Relaxed point defects in InGa3O6 (Cm)

Each is one defect in a periodic cell, named by the atoms that it adds and removes. Nearby atoms may have rearranged, and its site needn't be the most stable one. Unless it was free, the lattice is the bulk crystal's, which may come from another functional.

One O vacancy (Ga30In10O59), relaxed in r2SCAN:
99
Lattice="4.957 -7.8301 5.7798 4.957 7.8301 5.7798 7.2483 0 23.1319" pbc="T T T"
O 1.365 0 3.186
O 2.982 -1.566 5.275
O 2.982 1.566 5.275
Ga 3.589 -1.568 6.992
Ga 3.589 1.568 6.992
O 4.535 -3.141 7.284
O 4.543 0 7.286
O 4.535 3.141 7.284
Ga 6.483 -3.134 7.568
Ga 6.49 0 7.572
Ga 6.483 3.134 7.568
O 6.315 -4.694 8.977
O 6.325 -1.565 8.975
O 6.325 1.565 8.975
O 6.315 4.694 8.977
O 4.184 0 10.16
Ga 5.13 -1.566 10.422
Ga 5.13 1.566 10.422
O 7.955 0 11.034
O 7.941 -3.108 11.055
O 7.941 3.108 11.055
O 5.46 -1.564 12.241
O 5.46 1.564 12.241
Ga 8.534 -3.115 12.782
Ga 8.549 0 12.763
Ga 8.534 3.115 12.782
O 9.509 -1.56 13.058
O 9.509 1.56 13.058
Ga 5.162 0 13.373
O 7.127 -6.258 13.987
O 7.128 -3.083 14.022
O 7.128 0 13.989
O 7.128 3.083 14.022
O 7.127 6.258 13.987
In 7.057 -4.68 15.509
In 7.057 4.68 15.509
In 7.034 -1.485 15.623
In 7.034 1.485 15.623
O 9.133 -4.703 15.939
O 9.134 -1.562 15.926
O 9.134 1.562 15.926
O 9.133 4.703 15.939
Ga 10.072 -3.134 16.194
Ga 10.09 0 16.186
Ga 10.072 3.134 16.194
O 6.627 -3.122 16.861
O 6.627 3.122 16.861
O 10.426 -3.131 18.007
O 10.438 0 17.995
O 10.426 3.131 18.007
Ga 7.165 0 18.316
Ga 7.242 -3.129 18.581
Ga 7.242 3.129 18.581
O 8.163 -1.538 18.826
O 8.163 1.538 18.826
O 8.188 -4.702 18.872
O 8.188 4.702 18.872
Ga 10.14 -4.697 19.148
Ga 10.108 -1.556 19.132
Ga 10.108 1.556 19.132
Ga 10.14 4.697 19.148
O 9.949 -3.141 20.548
O 9.96 0 20.541
O 9.949 3.141 20.548
O 9.96 -6.3 20.599
O 9.96 6.3 20.599
In 12.017 0 21.294
O 7.802 -1.568 21.704
O 7.802 1.568 21.704
Ga 8.74 -3.134 21.975
Ga 8.742 0 21.958
Ga 8.74 3.134 21.975
O 11.585 -1.576 22.62
O 11.585 1.576 22.62
O 9.086 -3.137 23.784
O 9.092 0 23.772
O 9.086 3.137 23.784
Ga 12.181 -1.57 24.34
Ga 12.181 1.57 24.34
O 13.128 0 24.647
Ga 8.785 -1.565 24.906
Ga 8.785 1.565 24.906
O 10.752 -4.693 25.544
O 10.748 -1.573 25.544
O 10.748 1.573 25.544
O 10.752 4.693 25.544
In 10.653 -3.141 27.084
In 10.655 0 27.067
In 10.653 3.141 27.084
O 12.733 -3.141 27.49
O 12.72 0 27.498
O 12.733 3.141 27.49
Ga 13.652 -1.571 27.754
Ga 13.652 1.571 27.754
O 14.042 -1.564 29.554
O 14.042 1.564 29.554
O 15.718 0 31.242
In 15.648 -1.555 32.819
In 15.648 1.555 32.819
